Relaxed structures from a DFT study of Ni substituting for Al at the asymmetric 35.4° grain boundary (1 -4 1)/(-11 -4 5) (Σ27) in CsCl-type NiAl

They can include metastable forms and reference structures, such as a clean host or a free molecule. Learned potentials proposed many of the starting structures, and made any amorphous part.

A form of the boundary (Al135Ni143), relaxed in r2SCAN:
278
Lattice="9.498 0 -0.007 -4.3173 10.99 0.0051 1.6853 3.8714 31.8445" pbc="T T T"
Al 0.838 1.833 -0.003
Ni -2.159 5.495 0
Al 2.59 5.495 0
Ni -0.425 9.158 0.018
Al 4.319 9.162 0.003
Ni 3.018 0.821 0.711
Al 7.764 0.809 0.663
Al -0.001 4.468 0.675
Ni 4.755 4.477 0.651
Ni -3.023 8.147 0.696
Al 1.737 8.145 0.687
Ni 2.156 3.443 1.35
Al 6.907 3.456 1.328
Al -0.857 7.122 1.367
Ni 3.902 7.123 1.361
Ni -3.896 10.785 1.363
Al 0.864 10.792 1.35
Ni -0.448 2.432 2.022
Al 4.315 2.443 2.02
Ni 1.327 6.073 2.029
Al 6.061 6.105 2.016
Al -1.727 9.773 2.036
Ni 3.037 9.781 2.046
Al 1.699 1.427 2.725
Ni 6.466 1.445 2.673
Ni -1.3 5.065 2.696
Al 3.493 5.054 2.663
Ni 0.442 8.77 2.714
Al 5.175 8.751 2.725
Ni 3.851 0.437 3.422
Al 8.606 0.428 3.398
Al 0.856 4.036 3.374
Ni 5.639 4.068 3.371
Ni -2.169 7.741 3.405
Al 2.603 7.74 3.373
Al 0.038 6.7 3.986
Ni 4.791 6.688 4.039
Ni -3.056 10.392 4.03
Al 1.737 10.415 4.036
Ni 3.01 3.01 4.062
Al 7.754 3.036 4.069
Ni 2.253 5.618 4.62
Al 5.171 2.075 4.71
Al 6.921 5.675 4.734
Al -0.894 9.382 4.726
Ni 0.39 2.04 4.792
Ni 3.887 9.386 4.767
Ni -0.458 4.643 5.377
Al 4.334 4.638 5.418
Ni 1.268 8.439 5.364
Ni 7.258 1.061 5.47
Al 6.116 8.394 5.489
Al 2.531 0.928 5.55
Ni -1.15 7.233 5.975
Al 3.481 7.313 5.981
Ni 0.456 11.068 5.975
Al 1.717 3.624 6.105
Al 5.072 11.043 6.082
Ni 6.454 3.625 6.16
Al 0.963 6.23 6.497
Ni 3.848 2.593 6.717
Ni 5.599 6.292 6.69
Al 8.625 2.663 6.858
Al 2.531 10.061 6.863
Ni 3.014 5.277 7.363
Ni 4.659 9.01 7.351
Al -0.192 9.241 7.373
Ni 1.174 1.651 7.497
Al 7.732 5.282 7.465
Al 5.868 1.56 7.557
Ni 2.047 7.919 7.746
Ni -2.367 8.041 7.801
Al -2.777 10.371 8
Al 5.164 4.34 8.201
Ni 0.596 4.455 8.163
Ni 3.997 11.546 8.412
Ni -0.577 11.492 8.549
Al 4.313 6.922 8.645
Ni 7.216 3.086 8.7
Al -0.113 6.956 8.72
Al 2.648 2.908 8.795
Ni 0.868 9.157 9.546
Al 3.284 9.33 9.51
Ni 5.669 8.948 9.579
Al 9.43 2.606 9.687
Ni 4.824 2.618 9.845
Ni 3.362 4.897 9.846
Ni 2.135 6.95 9.837
Al 6.815 6.89 9.778
Ni 8.234 4.957 9.861
Al 1.665 11.465 10.044
Ni -3.069 11.568 10.092
Al -1.527 9.474 10.204
Ni 5.634 5.082 10.662
Al 0.91 5.173 10.75
Ni 4.312 7.425 10.922
Al 6.91 3.117 11.047
Ni -0.402 7.366 10.964
Ni 2.035 3.064 11.108
Al -0.893 12.04 11.085
Ni 3.867 11.991 11.128
Al 5.109 9.934 11.594
Ni 0.361 9.999 11.732
Al 1.804 8.011 11.838
Ni 6.575 8.009 11.878
Al 4.21 3.674 12.024
Al 7.692 5.733 12.035
Ni 9.033 3.614 12.113
Ni 2.872 5.802 12.069
Ni 5.547 1.526 12.318
Al 0.778 1.503 12.359
Ni -2.151 10.498 12.594
Al 2.575 10.487 12.666
Al 5.125 6.263 12.965
Al -0.866 8.406 13.039
Ni 0.386 6.218 13.141
Ni 3.87 8.433 13.125
Ni 6.366 4.088 13.241
Al 1.656 4.1 13.294
Ni 2.974 2.011 13.443
Al 7.716 2.004 13.476
Ni 4.734 10.934 13.827
Al -0.027 10.967 13.851
Ni 1.305 8.885 14.122
Al 6.066 8.876 14.083
Ni 7.283 6.724 14.208
Ni 3.828 4.596 14.325
Al 2.542 6.725 14.259
Al 8.555 4.563 14.383
Al 5.118 2.497 14.613
Ni 9.849 2.472 14.628
Al -2.595 11.425 14.916
Ni 2.146 11.448 14.968
Ni 4.737 7.188 15.344
Ni -1.274 9.348 15.26
Al 3.445 9.354 15.257
Al -0.04 7.197 15.372
Ni 1.193 5.052 15.516
Al 5.969 5.054 15.486
Al 2.539 2.975 15.748
Ni 7.283 2.96 15.76
Ni -0.44 11.907 16.085
Al 4.303 11.892 16.097
Ni 5.65 9.815 16.329
Al 0.874 9.813 16.359
Ni 2.105 7.678 16.501
Al 6.883 7.67 16.473
Al 3.398 5.513 16.588
Ni 8.117 5.519 16.585
Ni 4.696 3.419 16.877
Al 9.437 3.442 16.929
Ni -3.007 12.395 17.217
Al 1.724 12.37 17.232
Al -1.713 10.304 17.462
Ni 3.014 10.271 17.52
Ni -0.441 8.143 17.637
Al 4.3 8.142 17.586
Ni 5.538 5.982 17.723
Al 0.777 5.991 17.762
Ni 2.109 3.933 18.018
Al 6.869 3.9 17.994
Al -0.874 12.863 18.369
Ni 3.868 12.855 18.402
Ni 0.476 10.779 18.604
Al 5.186 10.767 18.551
Ni 2.972 6.434 18.72
Ni 6.456 8.649 18.704
Al 7.708 6.461 18.806
Al 1.718 8.604 18.88
Al 4.267 4.379 19.179
Ni 8.994 4.369 19.251
Al 10.382 2.374 19.481
Ni 1.295 13.341 19.527
Ni -2.191 11.253 19.732
Al -0.85 9.134 19.81
Ni 3.971 9.065 19.776
Al 2.632 11.193 19.821
Ni 0.268 6.857 19.967
Al 5.038 6.856 20.007
Ni 6.482 4.868 20.113
Al 1.733 4.933 20.251
Ni 2.976 2.876 20.717
Ni 4.808 11.803 20.737
Al 7.735 2.827 20.76
Al -0.068 11.75 20.798
Ni 2.531 7.442 20.923
Ni 7.245 7.501 20.881
Al 5.932 9.694 21.095
Ni 1.208 9.785 21.183
Al 8.37 5.392 21.641
Ni 9.911 3.299 21.753
Al 5.177 3.402 21.801
Ni 4.707 7.917 22.008
Ni -1.391 9.91 21.984
Ni 3.48 9.97 21.999
Ni 2.019 12.249 22
Al 0.028 7.977 22.067
Al 6.911 12.261 22.151
Al 3.559 5.537 22.335
Ni 5.975 5.709 22.299
Ni 1.173 5.919 22.266
Al 6.956 7.911 23.125
Ni -0.374 11.78 23.146
Al 4.194 11.959 23.051
Al 2.53 7.945 23.2
Ni 7.42 3.375 23.296
Ni 2.845 3.321 23.433
Al 1.678 10.526 23.644
Ni 6.246 10.412 23.682
Al 9.62 4.496 23.845
Ni 9.209 6.826 24.044
Ni 4.796 6.948 24.1
Ni 5.668 13.216 24.348
Al 0.974 13.307 24.288
Al -0.89 9.585 24.38
Al 7.034 5.626 24.472
Ni 2.183 5.857 24.495
Ni 3.829 9.59 24.482
Al 4.312 4.805 24.982
Al -1.783 12.204 24.988
Ni 2.994 12.274 25.128
Ni 1.243 8.575 25.155
Al 5.88 8.636 25.348
Ni 0.388 11.242 25.685
Al 5.125 11.243 25.74
Al 1.771 3.824 25.763
Ni 6.386 3.799 25.87
Al 3.362 7.554 25.864
Ni 7.992 7.634 25.87
Al 4.312 13.939 26.295
Al 0.726 6.473 26.356
Al 2.509 10.229 26.428
Ni -0.416 13.806 26.375
Ni 5.574 6.428 26.482
Ni 7.3 10.224 26.468
Ni 2.956 5.481 27.078
Al 7.737 5.485 27.119
Al -0.079 9.192 27.111
Al 1.671 12.792 27.135
Ni 6.453 12.827 27.053
Ni 4.589 9.249 27.225
Al 5.106 4.452 27.809
Ni 9.899 4.475 27.815
Ni 2.052 8.179 27.807
Al -0.912 11.831 27.776
Ni 3.833 11.856 27.783
Al 6.805 8.167 27.859
Ni 9.012 7.126 28.44
Al -1.764 14.439 28.447
Ni 2.991 14.43 28.423
Al 4.239 7.127 28.472
Ni 1.204 10.799 28.475
Al 5.986 10.83 28.471
Al 1.667 6.116 29.12
Ni 6.4 6.097 29.131
Ni 8.142 9.802 29.149
Al 5.144 13.44 29.12
Al 3.349 9.813 29.182
Ni 0.377 13.422 29.172
Ni 3.805 5.086 29.799
Al 8.57 5.094 29.809
Al 0.781 8.762 29.829
Ni 5.516 8.794 29.816
Al 2.528 12.424 29.825
Ni 7.29 12.435 29.823
Al 5.978 4.075 30.495
Ni 10.738 4.082 30.482
Ni 2.941 7.744 30.484
Al 7.7 7.745 30.478
Al -0.065 11.411 30.517
Ni 4.687 11.424 30.495
Ni 9.866 6.72 31.149
Ni 3.824 14.045 31.134
Al 5.106 6.722 31.158
Ni 2.088 10.39 31.194
Al 6.843 10.399 31.17
Al -0.921 14.058 31.182
Ni 7.268 5.709 31.828

A form of the boundary (Al135Ni143), relaxed in r2SCAN:
278
Lattice="9.498 0 -0.0024 -4.3173 10.99 -0.0039 -0.1416 4.5527 31.8378" pbc="T T T"
Al 0.846 1.838 0.011
Ni 5.594 1.833 0.027
Ni -2.159 5.495 0
Al 2.59 5.495 0
Ni -2.981 8.108 0.633
Ni 3.033 0.816 0.684
Al 7.77 0.814 0.673
Al -0.008 4.487 0.68
Ni 4.726 4.474 0.704
Al 1.747 8.14 0.663
Ni 2.136 3.481 1.339
Al -0.819 7.102 1.309
Ni 3.887 7.102 1.348
Al 6.878 3.476 1.39
Ni -3.874 10.79 1.358
Al 0.866 10.779 1.359
Ni 1.302 6.112 2.045
Al 6.05 6.084 2.022
Al -1.708 9.761 2.017
Ni 3.023 9.77 2.044
Ni -0.472 2.477 2.073
Al 4.281 2.456 2.054
Al 5.228 8.728 2.623
Al 1.734 1.445 2.682
Ni 6.451 1.441 2.672
Ni -1.297 5.07 2.731
Al 3.424 5.074 2.728
Ni 0.473 8.729 2.694
Ni -2.044 7.664 3.277
Al 0.84 4.116 3.375
Ni 5.573 4.081 3.443
Al 2.606 7.707 3.377
Ni -0.419 11.38 3.393
Al 4.297 11.413 3.366
Ni 4.729 6.669 4.008
Ni -3.048 10.439 4.005
Ni 2.925 3.104 4.121
Al 0.021 6.704 4.123
Al 1.816 10.437 4.117
Al 7.716 2.977 4.208
Ni 0.449 2.112 4.618
Ni 4.028 9.255 4.626
Al 5.066 2.082 4.706
Al -0.791 9.314 4.706
Ni 2.11 5.659 4.831
Al 6.901 5.661 4.76
Al 6.14 8.245 5.14
Al 2.54 1.083 5.44
Ni -0.464 4.653 5.405
Ni 1.408 8.358 5.355
Al 4.293 4.686 5.496
Ni 0.373 11.055 5.969
Al 5.011 11.281 6.018
Ni 6.336 3.693 6.143
Ni -1.361 7.284 6.081
Al 3.456 7.261 6.089
Al 1.542 3.577 6.209
Ni -2.314 9.944 6.383
Ni 2.844 10.153 6.437
Al 6.691 1.437 6.644
Ni 5.744 6.461 6.809
Al 0.849 6.501 6.923
Ni 3.961 2.597 7.013
Ni -0.6 2.544 7.186
Ni 0.005 8.95 7.239
Ni 2.876 5.113 7.344
Al 5.034 8.976 7.342
Al 7.801 4.94 7.465
Al -1.062 11.352 8.004
Al 2.388 8.802 8.237
Ni 1.292 10.927 8.205
Ni -3.47 11.145 8.203
Al 5.087 4.622 8.344
Ni -2.184 8.962 8.447
Ni 0.491 4.658 8.49
Ni -0.968 6.916 8.53
Ni 3.901 6.962 8.523
Al 1.614 2.474 8.681
Ni 6.39 2.572 8.734
Al 3.599 11.44 8.816
Ni 1.31 7.108 9.444
Al 6.085 7.19 9.416
Al -0.027 9.275 9.519
Ni 4.708 9.338 9.575
Ni 3.829 2.979 9.74
Al 8.569 3.046 9.719
Al 2.576 5.103 9.706
Ni 7.203 5.08 9.783
Al 0.773 11.945 10.204
Ni -4.037 11.972 10.352
Ni 2.156 9.895 10.467
Al -2.645 9.957 10.484
Al -0.126 5.648 10.718
Al 3.356 7.72 10.707
Ni 4.7 5.615 10.785
Ni -1.436 7.814 10.785
Ni 1.202 3.486 10.972
Al 5.926 3.491 10.992
Al -1.787 12.42 11.234
Ni 2.972 12.441 11.201
Ni -0.475 10.325 11.676
Al 4.247 10.352 11.66
Al 0.82 8.18 11.786
Ni 5.539 8.207 11.807
Ni 2.056 6.046 11.943
Al 6.81 6.093 11.978
Al 3.374 3.962 12.099
Ni 8.111 3.984 12.099
Ni 4.677 1.875 12.41
Al -0.091 1.928 12.456
Ni -3.07 10.843 12.726
Al 1.692 10.809 12.696
Ni 2.962 8.701 12.924
Al -1.805 8.705 12.959
Ni -0.524 6.568 13.062
Al 4.225 6.556 13.085
Ni 5.497 4.439 13.251
Al 0.758 4.46 13.253
Ni 2.086 2.39 13.514
Al 6.829 2.371 13.505
Al -0.925 11.291 13.849
Ni 3.828 11.288 13.862
Ni 0.385 9.189 14.045
Al 5.117 9.174 14.06
Al 1.644 7.048 14.217
Ni 6.375 7.052 14.226
Ni 2.915 4.925 14.387
Al 7.665 4.937 14.395
Ni 8.959 2.85 14.646
Al 4.233 2.842 14.659
Al -3.514 11.759 14.949
Ni 1.251 11.756 14.936
Al 2.538 9.644 15.183
Ni -2.225 9.66 15.178
Al -0.94 7.529 15.346
Ni 3.81 7.517 15.36
Ni 0.324 5.405 15.502
Al 5.083 5.4 15.535
Al 1.636 3.31 15.763
Ni 6.393 3.305 15.757
Ni -1.362 12.223 16.083
Al 3.395 12.218 16.077
Al -0.052 10.128 16.305
Ni 4.707 10.123 16.338
Ni 1.221 8.012 16.48
Al 5.971 7.999 16.494
Al 2.493 5.884 16.657
Ni 7.256 5.868 16.661
Ni 3.78 3.772 16.904
Al 8.545 3.769 16.89
Ni -3.928 12.678 17.194
Al 0.798 12.686 17.181
Al -2.634 10.591 17.445
Ni 2.116 10.603 17.453
Ni -1.344 8.476 17.613
Al 3.387 8.48 17.623
Ni 4.646 6.339 17.795
Al -0.086 6.354 17.78
Ni 1.203 4.24 17.978
Al 5.956 4.237 17.99
Ni 2.945 13.138 18.326
Al -1.798 13.157 18.335
Ni -0.466 11.09 18.588
Al 4.273 11.069 18.587
Al 0.806 8.972 18.755
Ni 5.555 8.96 18.777
Ni 2.069 6.827 18.916
Al 6.836 6.823 18.881
Al 3.339 4.719 19.144
Ni 8.1 4.685 19.114
Al 5.122 13.6 19.384
Ni 0.354 13.653 19.43
Ni -3.08 11.544 19.741
Al 1.657 11.566 19.74
Al -1.779 9.435 19.862
Ni 2.975 9.483 19.897
Ni -0.508 7.321 20.033
Al 4.211 7.348 20.054
Al 0.784 5.176 20.18
Ni 5.506 5.203 20.164
Ni 2.059 3.087 20.639
Al 6.818 3.109 20.606
Al -0.895 12.037 20.847
Ni 3.829 12.042 20.867
Ni 6.466 7.714 21.054
Al 1.675 7.808 21.133
Ni 0.331 9.913 21.054
Al 5.157 9.88 21.122
Ni 2.875 5.633 21.373
Al 7.676 5.571 21.356
Ni 9.068 3.556 21.488
Al 4.258 3.583 21.636
Ni -2.173 10.448 22.057
Al 2.455 10.425 22.133
Al -3.538 12.482 22.121
Ni 1.201 12.549 22.1
Ni 0.323 6.19 22.265
Al 5.058 6.253 22.321
Al -1.054 8.338 22.424
Ni 3.721 8.42 22.396
Al 1.432 4.088 23.024
Ni -1.359 12.956 23.106
Al 3.417 13.054 23.159
Ni 1.13 8.566 23.317
Ni 5.999 8.612 23.309
Ni 4.54 10.87 23.35
Ni 7.215 6.566 23.393
Al -0.056 10.906 23.496
Ni 8.501 4.383 23.637
Ni 3.739 4.601 23.635
Al 2.642 6.726 23.603
Al 6.093 4.176 23.835
Al -2.77 10.588 24.375
Al -0.003 6.552 24.498
Ni 2.155 10.415 24.495
Ni 5.026 6.578 24.601
Ni 5.63 12.984 24.653
Ni 1.07 12.931 24.827
Al 4.182 9.027 24.917
Ni -0.713 9.067 25.031
Al -1.66 14.091 25.196
Ni 2.187 5.376 25.403
Ni 7.344 5.584 25.457
Al 3.489 11.952 25.631
Ni -1.305 11.835 25.697
Al 0.02 4.247 25.822
Ni 6.392 8.244 25.759
Al 1.575 8.267 25.751
Ni 4.658 4.473 25.871
Al 0.738 10.842 26.344
Ni 5.495 10.875 26.434
Al 2.491 14.446 26.4
Ni 3.623 7.17 26.485
Al -1.109 7.283 26.7
Ni 2.921 9.869 27.009
Al 5.822 6.214 27.134
Al -1.87 9.867 27.08
Al -0.035 13.446 27.134
Ni 1.003 6.273 27.214
Ni 4.582 13.416 27.222
Al -2.686 12.551 27.632
Al 3.215 5.091 27.723
Al 5.01 8.824 27.717
Ni 2.105 12.424 27.719
Ni 8.079 5.089 27.834
Ni 0.302 8.859 27.831
Ni 5.45 4.148 28.447
Ni -0.542 11.447 28.397
Al 0.734 4.115 28.474
Al 2.425 7.821 28.463
Al 4.191 11.412 28.465
Ni 7.075 7.864 28.562
Ni 4.558 6.799 29.146
Al 1.607 10.454 29.112
Ni 6.328 10.458 29.109
Al -0.198 6.8 29.217
Ni -1.421 14.087 29.168
Al 3.297 14.083 29.158
Ni 2.008 5.758 29.796
Al 6.739 5.767 29.823
Al -1.019 9.444 29.818
Ni 3.728 9.416 29.795
Al 0.75 13.073 29.786
Ni 5.503 13.051 29.766
Al -1.847 12.052 30.45
Al 4.165 4.749 30.481
Ni 8.905 4.738 30.482
Ni 1.144 8.426 30.492
Al 5.85 8.426 30.531
Ni 2.895 12.047 30.501
Ni 0.305 11.054 31.136
Al 3.284 7.388 31.177
Ni 8.012 7.42 31.207
Al 5.039 11.041 31.16
Al -2.739 14.714 31.167
Ni 1.998 14.712 31.156
Ni -0.563 13.695 31.813
Al 4.185 13.69 31.829

A form of the boundary (Al135Ni143), relaxed in r2SCAN:
278
Lattice="9.498 0 -0.0048 -4.3173 10.99 -0.0032 0.1587 4.6581 31.8376" pbc="T T T"
Al 0.846 1.838 0.02
Ni 5.587 1.852 0.028
Ni -2.159 5.495 0
Al 2.59 5.495 0
Ni -2.983 8.119 0.628
Al 1.743 8.129 0.644
Ni 3.041 0.837 0.703
Al 7.756 0.805 0.677
Al -0.023 4.479 0.7
Ni 4.745 4.488 0.691
Ni 2.139 3.48 1.348
Al -0.844 7.104 1.339
Ni 3.894 7.113 1.318
Ni -3.866 10.773 1.335
Al 0.869 10.774 1.344
Al 6.877 3.479 1.393
Ni 1.297 6.1 2.013
Al 6.058 6.105 2.016
Ni 3.019 9.749 2.049
Al -1.697 9.765 2.005
Ni -0.493 2.468 2.089
Al 4.32 2.48 2.118
Ni 6.453 1.41 2.647
Al 5.235 8.723 2.631
Al 1.712 1.439 2.673
Al 3.435 5.087 2.71
Ni 0.485 8.725 2.669
Ni -1.321 5.073 2.766
Al 4.292 11.39 3.324
Al 0.838 4.102 3.377
Ni 5.605 4.168 3.431
Ni -2.099 7.686 3.359
Al 2.602 7.682 3.359
Ni -0.406 11.418 3.363
Ni 2.901 3.094 4.049
Ni 4.75 6.691 3.998
Ni -3.032 10.411 3.988
Al 0.042 6.684 4.07
Al 1.779 10.47 4.131
Al 7.635 2.972 4.196
Ni 0.402 2.065 4.64
Ni 3.987 9.216 4.587
Al -0.796 9.35 4.615
Ni 5.162 2.118 4.724
Ni 2.204 5.654 4.848
Al 6.89 5.719 4.861
Ni -0.482 4.675 5.337
Ni 1.343 8.272 5.342
Al 6.132 8.287 5.329
Al 2.567 1.112 5.353
Al 4.283 4.601 5.435
Al 4.926 11.095 5.894
Ni 0.308 11.115 5.96
Al 1.464 3.59 6.147
Ni -1.145 7.346 6.093
Al 3.599 7.307 6.133
Ni 6.293 3.727 6.183
Ni -2.196 10.054 6.385
Ni 2.712 10.088 6.379
Al 6.813 1.42 6.46
Al 1.113 6.385 6.893
Ni 6.205 6.608 7.173
Ni 4.935 9.035 7.206
Al 0.04 9.167 7.229
Ni -0.425 2.336 7.298
Al 4.373 2.31 7.303
Al 7.924 4.617 7.476
Ni 2.984 4.744 7.463
Al -3.363 11.079 8.143
Ni 1.327 11.033 8.168
Al 2.609 8.895 8.346
Al 5.264 4.758 8.402
Ni -2.184 8.87 8.362
Al -0.87 6.947 8.544
Ni 3.955 6.881 8.494
Ni 0.534 4.736 8.585
Al 1.809 2.634 8.687
Ni 6.555 2.644 8.656
Ni -1.097 11.521 8.779
Al 3.578 11.503 8.865
Ni 1.399 7.136 9.419
Ni 0.072 9.34 9.524
Ni 4.859 9.456 9.546
Al 6.043 7.3 9.551
Ni 3.993 3.073 9.688
Al 8.708 3.068 9.787
Al 2.674 5.174 9.765
Ni 7.387 5.183 9.753
Al 0.907 12 10.205
Ni -3.814 11.991 10.26
Al -2.373 9.924 10.459
Ni 2.28 9.993 10.48
Ni -1.322 7.737 10.744
Al 3.497 7.779 10.699
Ni 4.812 5.628 10.824
Al 0.057 5.652 10.845
Ni 1.332 3.518 11.01
Al 6.078 3.536 10.98
Al -1.612 12.475 11.196
Ni 3.111 12.496 11.223
Al 4.395 10.41 11.628
Al 0.919 8.273 11.672
Ni -0.315 10.437 11.682
Ni 5.683 8.3 11.822
Ni 2.202 6.141 11.981
Al 6.939 6.133 11.998
Al 3.505 4.016 12.132
Ni 8.233 4.012 12.13
Ni 4.821 1.944 12.441
Al 0.057 1.959 12.434
Ni -2.909 10.877 12.683
Al 1.839 10.873 12.705
Al -1.642 8.755 12.932
Ni 3.085 8.751 12.902
Ni -0.371 6.639 13.079
Al 4.374 6.62 13.097
Al 0.907 4.508 13.286
Ni 5.646 4.486 13.255
Ni 2.226 2.421 13.493
Al 6.975 2.42 13.529
Al -0.779 11.335 13.841
Ni 3.977 11.335 13.846
Ni 0.535 9.226 14.018
Al 5.258 9.231 14.05
Al 1.786 7.107 14.214
Ni 6.526 7.118 14.226
Ni 3.07 4.987 14.41
Al 7.818 4.995 14.41
Al 4.375 2.896 14.666
Ni 9.116 2.895 14.659
Al -3.367 11.802 14.934
Ni 1.387 11.803 14.943
Ni -2.08 9.703 15.169
Al 2.677 9.693 15.171
Al -0.793 7.582 15.348
Ni 3.953 7.579 15.363
Ni 0.481 5.46 15.533
Al 5.234 5.466 15.546
Al 1.788 3.36 15.765
Ni 6.54 3.371 15.773
Ni -1.217 12.262 16.067
Al 3.535 12.273 16.075
Al 0.089 10.167 16.294
Ni 4.842 10.172 16.307
Ni 1.37 8.053 16.477
Al 6.116 8.05 16.492
Al 2.646 5.939 16.669
Ni 7.403 5.929 16.671
Ni 3.936 3.829 16.896
Al 8.69 3.831 16.906
Ni -3.793 12.737 17.181
Al 0.948 12.736 17.174
Al -2.495 10.638 17.43
Ni 2.254 10.645 17.43
Ni -1.202 8.514 17.614
Al 3.537 8.526 17.626
Al 0.066 6.402 17.79
Ni 4.789 6.406 17.822
Ni 1.346 4.297 17.994
Al 6.102 4.298 17.999
Al -1.652 13.213 18.311
Ni 3.097 13.212 18.347
Ni -0.323 11.147 18.585
Al 4.417 11.124 18.554
Al 0.949 9.012 18.743
Ni 5.695 8.994 18.761
Ni 2.238 6.881 18.938
Al 6.965 6.878 18.908
Al 3.484 4.759 19.135
Ni 8.233 4.756 19.157
Ni 0.502 13.689 19.399
Al 5.266 13.674 19.406
Ni -2.909 11.621 19.71
Al 1.818 11.617 19.708
Al -1.615 9.499 19.842
Ni 3.121 9.492 19.859
Ni -0.36 7.333 20.018
Al 0.929 5.223 20.212
Ni 5.638 5.195 20.158
Al 4.404 7.359 20.168
Ni 2.212 3.137 20.617
Al 6.935 3.157 20.644
Ni 3.991 12.115 20.83
Al -0.755 12.097 20.86
Ni 0.511 10.004 21.016
Al 5.267 9.98 20.995
Al 1.826 7.853 21.141
Ni 6.645 7.896 21.096
Ni 3.043 5.639 21.36
Al 7.696 5.708 21.381
Al 4.416 3.633 21.635
Ni 9.137 3.642 21.579
Ni -2.064 10.449 22.086
Al 2.649 10.459 22.075
Al -3.384 12.564 22.053
Ni 1.331 12.559 22.152
Ni 0.464 6.176 22.294
Ni 5.252 6.293 22.316
Al -0.72 8.333 22.289
Ni 3.924 8.496 22.421
Al 1.745 4.13 22.975
Ni 6.421 4.111 23.061
Ni -1.232 12.988 23.184
Al 3.514 12.999 23.153
Al 6.193 8.685 23.296
Ni 1.369 8.751 23.346
Ni 4.789 10.896 23.255
Al 0.059 10.875 23.438
Al 2.715 6.738 23.494
Ni 7.508 6.762 23.477
Ni 3.996 4.6 23.672
Al 8.686 4.553 23.697
Ni 2.34 10.889 24.377
Al -2.601 11.016 24.363
Al 0.951 13.322 24.537
Ni 5.748 13.296 24.542
Al 5.283 6.465 24.611
Ni 0.389 6.597 24.634
Ni -0.882 9.024 24.667
Al 4.21 9.247 24.946
Al -1.49 14.213 25.38
Ni 2.612 5.545 25.461
Ni 7.519 5.579 25.455
Al 1.724 8.325 25.707
Ni 6.468 8.287 25.747
Ni -0.97 11.905 25.657
Al 3.859 12.042 25.693
Al 0.398 4.537 25.946
Ni 5.015 4.518 25.88
Al 1.04 11.032 26.405
Al -0.809 7.346 26.511
Ni 3.98 7.361 26.497
Ni 5.806 10.958 26.503
Al 2.756 14.521 26.487
Al -1.567 9.913 26.979
Ni 3.119 9.978 26.992
Ni 0.162 13.515 27.116
Al 6.119 6.283 27.225
Ni 4.921 13.567 27.2
Ni 1.336 6.417 27.253
Al -2.312 12.66 27.644
Al 3.544 5.162 27.709
Ni 0.574 8.941 27.842
Al 5.282 8.948 27.769
Ni 2.423 12.539 27.791
Ni 8.355 5.221 27.852
Ni -0.281 11.464 28.409
Al 1.032 4.242 28.515
Ni 5.729 4.215 28.477
Ni 7.422 7.946 28.481
Al 2.721 7.951 28.48
Al 4.485 11.531 28.462
Al 1.888 10.545 29.13
Ni 6.645 10.559 29.074
Al 0.088 6.91 29.209
Ni 4.838 6.908 29.171
Ni -1.13 14.222 29.192
Al 3.611 14.193 29.166
Al 1.003 13.153 29.722
Ni 2.304 5.883 29.791
Al 7.02 5.867 29.835
Al -0.735 9.528 29.824
Ni 4.026 9.533 29.827
Ni 5.816 13.165 29.751
Al -1.554 12.153 30.447
Al 4.454 4.858 30.496
Ni 9.189 4.86 30.505
Ni 1.429 8.519 30.522
Al 6.168 8.528 30.5
Ni 3.184 12.152 30.492
Ni 0.578 11.144 31.148
Al 5.347 11.153 31.14
Ni 2.282 14.796 31.137
Al 3.581 7.503 31.196
Ni 8.306 7.513 31.212
Al -2.433 14.828 31.163
Ni -0.264 13.78 31.812
Al 4.477 13.795 31.82
